Relaxed structures: F-43m HoAuSn(110) on I-42d CuGaSe2(110)

3 cells of HoAuSn(110) on 2 of CuGaSe2(110), with [1-1-2] along [1-10]; the film is strained by −2.7% and −4.0% in the plane and +2.9% along its normal. The learned potential PET-MAD placed the film on the substrate, for up to three pairs of terminations. DFT then relaxed up to 6 Å on each side of the interface, with the rest of the substrate held and the rest of the film rigid, and the same atoms of each slab alone.

The interface (30 Au, 24 Cu, 24 Ga, 30 Ho, 48 Se and 30 Sn atoms), relaxed in r2SCAN+rVV10:
186
Lattice="4.6083 6.4309 0 -8.9742 6.4309 0 0 0 60.48" pbc="T T F"
Se -3.401 2.473 6.997
Se -5.584 8.904 6.997
Se -7.938 5.701 7.338
Se -1.146 5.7 7.338
Cu -1.494 3.41 7.942
Ga -5.898 6.819 7.917
Ga 0.893 6.819 7.917
Cu -3.676 9.841 7.942
Cu -6.474 9.459 9.138
Cu 0.317 9.459 9.138
Se -4.485 5.522 9.347
Se 2.306 5.522 9.347
Ga -2.25 6.434 9.336
Ga 4.541 6.435 9.336
Se 0.098 2.423 9.351
Se -2.085 8.853 9.351
Ga -1.067 3.226 11.306
Se -7.863 5.647 11.326
Se -1.071 5.647 11.326
Cu -5.586 6.423 11.292
Cu 1.205 6.423 11.292
Se -5.537 8.832 11.282
Se 1.254 8.832 11.282
Ga -3.25 9.657 11.306
Cu 0 0 13.285
Se 0.021 2.399 13.301
Ga -4.487 3.215 13.285
Ga 2.304 3.215 13.285
Se -4.448 5.639 13.27
Se 2.343 5.639 13.27
Cu -2.183 6.431 13.285
Se -2.161 8.83 13.301
Se -1.07 5.615 15.248
Se -3.253 12.045 15.248
Se -3.356 2.424 15.278
Cu -1.091 3.215 15.263
Ga -5.579 6.431 15.263
Ga 1.213 6.431 15.263
Se -5.539 8.855 15.278
Cu -3.274 9.646 15.263
Ga 0 0 17.241
Se 0.039 2.424 17.226
Cu -4.487 3.215 17.241
Cu 2.304 3.215 17.241
Ga -2.183 6.431 17.241
Se -2.144 8.855 17.226
Se -4.466 5.615 17.256
Se 2.326 5.615 17.256
Ga -1.091 3.215 19.219
Se -7.843 5.639 19.234
Se -1.052 5.639 19.234
Cu -5.579 6.431 19.219
Cu 1.213 6.431 19.219
Se -5.557 8.83 19.204
Se 1.234 8.83 19.204
Ga -3.274 9.646 19.219
Cu 0 0 21.197
Se 0.021 2.399 21.212
Ga -4.487 3.215 21.197
Ga 2.304 3.215 21.197
Se -4.448 5.639 21.181
Se 2.343 5.639 21.181
Cu -2.183 6.431 21.197
Se -2.161 8.83 21.212
Se -3.356 2.424 23.19
Cu -1.091 3.215 23.175
Se -1.07 5.615 23.159
Ga -5.579 6.431 23.175
Ga 1.213 6.431 23.175
Se -5.539 8.855 23.19
Cu -3.274 9.646 23.175
Se -3.253 12.045 23.159
Cu 2.165 3.259 25.021
Se -4.41 5.617 25.113
Se -2.087 8.849 25.058
Ga -0.001 0.051 25.157
Se -0.052 2.467 25.209
Cu -4.447 3.219 25.184
Se 2.338 5.636 25.196
Ga -2.096 6.428 25.211
Cu -5.664 6.68 26.875
Ga -3.329 9.678 26.936
Se -7.832 5.685 27.135
Se -5.662 9.075 27.1
Se -0.861 5.671 27.221
Se 1.195 8.783 27.157
Ga -1.169 3.256 27.265
Cu 1.447 6.387 27.346
Se -4.159 5.695 28.554
Se -2.345 8.999 28.958
Se -0.11 2.204 29.219
Ga -4.539 3.294 29.157
Cu -1.993 6.609 29.166
Ga -5.537 7.716 29.188
Se 2.611 5.634 29.35
Cu -3.941 12.539 29.534
Ho 2.366 7.998 31.064
Ho -5.156 10.31 31.145
Ho -3.832 5.869 31.348
Sn -2.334 11.393 31.448
Sn -0.91 6.943 31.468
Au -6.127 7.621 31.573
Au 0.036 9.566 31.606
Sn 0.718 2.859 31.67
Au 1.338 5.422 31.693
Au -1.029 2.171 33.773
Au -2.473 6.488 33.849
Au -3.902 10.76 33.805
Sn -3.233 3.798 33.89
Ho -0.197 4.89 33.948
Sn 2.851 5.955 33.891
Ho -7.67 7.009 33.91
Sn -4.688 8.115 33.876
Ho -1.599 9.159 33.872
Sn 0.525 2.737 36.275
Au 1.325 5.414 36.278
Ho -3.892 5.957 36.278
Sn -0.93 7.024 36.275
Au -6.194 7.558 36.278
Ho 2.171 8.101 36.278
Au -0.13 9.702 36.278
Ho -5.348 10.245 36.278
Sn -2.385 11.311 36.275
Au -0.979 2.199 38.693
Sn -3.234 3.809 38.691
Ho -0.133 4.886 38.693
Sn 2.829 5.952 38.691
Au -2.434 6.486 38.693
Ho -7.652 7.029 38.693
Sn -4.69 8.096 38.691
Ho -1.588 9.173 38.693
Au -3.89 10.774 38.693
Sn 0.525 2.737 41.106
Au 1.325 5.414 41.108
Ho -3.892 5.957 41.108
Sn -0.93 7.024 41.106
Au -6.194 7.558 41.108
Ho 2.171 8.101 41.108
Au -0.13 9.702 41.108
Ho -5.348 10.245 41.108
Sn -2.385 11.311 41.106
Au -0.979 2.199 43.524
Sn -3.234 3.809 43.521
Ho -0.133 4.886 43.524
Sn 2.829 5.952 43.521
Au -2.434 6.486 43.524
Ho -7.652 7.029 43.524
Sn -4.69 8.096 43.521
Ho -1.588 9.173 43.524
Au -3.89 10.774 43.524
Sn 0.525 2.737 45.937
Au 1.325 5.414 45.939
Ho -3.892 5.957 45.939
Sn -0.93 7.024 45.937
Au -6.194 7.558 45.939
Ho 2.171 8.101 45.939
Au -0.13 9.702 45.939
Ho -5.348 10.245 45.939
Sn -2.385 11.311 45.937
Au -0.979 2.199 48.354
Sn -3.234 3.809 48.352
Ho -0.133 4.886 48.354
Sn 2.829 5.952 48.352
Au -2.434 6.486 48.354
Ho -7.652 7.029 48.354
Sn -4.69 8.096 48.352
Ho -1.588 9.173 48.354
Au -3.89 10.774 48.354
Sn 0.556 2.749 50.785
Au 1.352 5.42 50.791
Ho -3.859 5.963 50.817
Sn -0.9 7.036 50.785
Au -6.167 7.564 50.791
Ho 2.205 8.107 50.817
Au -0.103 9.707 50.791
Ho -5.314 10.251 50.817
Sn -2.355 11.323 50.785
Au -1.102 2.156 53.244
Ho -0.131 4.888 53.211
Au -2.558 6.444 53.244
Ho -7.65 7.032 53.211
Ho -1.586 9.175 53.211
Au -4.013 10.731 53.244
Sn -3.299 3.796 53.431
Sn 2.764 5.939 53.431
Sn -4.755 8.083 53.431

The strained slab of F-43m HoAuSn(110) alone (30 Au, 30 Ho and 30 Sn atoms), relaxed in r2SCAN+rVV10:
90
Lattice="4.6083 6.4309 0 -8.9742 6.4309 0 0 0 35.84" pbc="T T F"
Sn 0.463 2.783 6.793
Sn -0.992 7.067 6.794
Sn -2.448 11.354 6.792
Au 1.266 5.453 7.143
Ho -3.883 6.019 7.104
Au -6.257 7.595 7.139
Ho 2.181 8.163 7.103
Au -0.191 9.739 7.141
Ho -5.338 10.305 7.104
Au -0.915 2.248 9.456
Sn -3.151 3.872 9.463
Ho -0.056 4.934 9.48
Sn 2.913 6.016 9.463
Au -2.371 6.536 9.456
Ho -7.574 7.077 9.479
Sn -4.607 8.159 9.463
Ho -1.51 9.22 9.48
Au -3.825 10.823 9.456
Ho -2.364 1.728 11.882
Sn 0.598 2.794 11.88
Au 1.398 5.472 11.882
Ho -3.82 6.015 11.882
Sn -0.858 7.082 11.88
Au -6.121 7.616 11.882
Au -0.058 9.759 11.882
Ho -5.275 10.302 11.882
Sn -2.313 11.369 11.88
Au -0.907 2.257 14.297
Sn -3.162 3.866 14.295
Ho -0.06 4.943 14.297
Sn 2.902 6.01 14.295
Au -2.362 6.544 14.297
Ho -7.579 7.087 14.297
Sn -4.617 8.153 14.295
Ho -1.516 9.23 14.297
Au -3.817 10.831 14.297
Ho -2.364 1.728 16.713
Sn 0.598 2.794 16.71
Au 1.398 5.472 16.713
Ho -3.82 6.015 16.713
Sn -0.858 7.082 16.71
Au -6.121 7.616 16.713
Au -0.058 9.759 16.713
Ho -5.275 10.302 16.713
Sn -2.313 11.369 16.71
Au -0.907 2.257 19.128
Sn -3.162 3.866 19.126
Ho -0.06 4.943 19.128
Sn 2.902 6.01 19.126
Au -2.362 6.544 19.128
Ho -7.579 7.087 19.128
Sn -4.617 8.153 19.126
Ho -1.516 9.23 19.128
Au -3.817 10.831 19.128
Ho -2.364 1.728 21.544
Sn 0.598 2.794 21.541
Au 1.398 5.472 21.544
Ho -3.82 6.015 21.544
Sn -0.858 7.082 21.541
Au -6.121 7.616 21.544
Au -0.058 9.759 21.544
Ho -5.275 10.302 21.544
Sn -2.313 11.369 21.541
Au -0.907 2.257 23.959
Sn -3.162 3.866 23.956
Ho -0.06 4.943 23.959
Sn 2.902 6.01 23.956
Au -2.362 6.544 23.959
Ho -7.579 7.087 23.959
Sn -4.617 8.153 23.956
Ho -1.516 9.23 23.959
Au -3.817 10.831 23.959
Ho -2.331 1.734 26.421
Sn 0.628 2.807 26.389
Au -4.639 3.334 26.396
Sn -6.891 4.95 26.389
Au 1.425 5.478 26.396
Ho -3.787 6.021 26.421
Sn -0.827 7.094 26.389
Au -6.094 7.621 26.396
Ho -5.242 10.308 26.421
Au -1.03 2.214 28.849
Ho -0.059 4.946 28.816
Au -2.485 6.501 28.849
Ho -7.577 7.089 28.816
Ho -1.514 9.233 28.816
Au -3.941 10.788 28.849
Sn -3.227 3.853 29.035
Sn 2.837 5.997 29.035
Sn -4.682 8.14 29.035
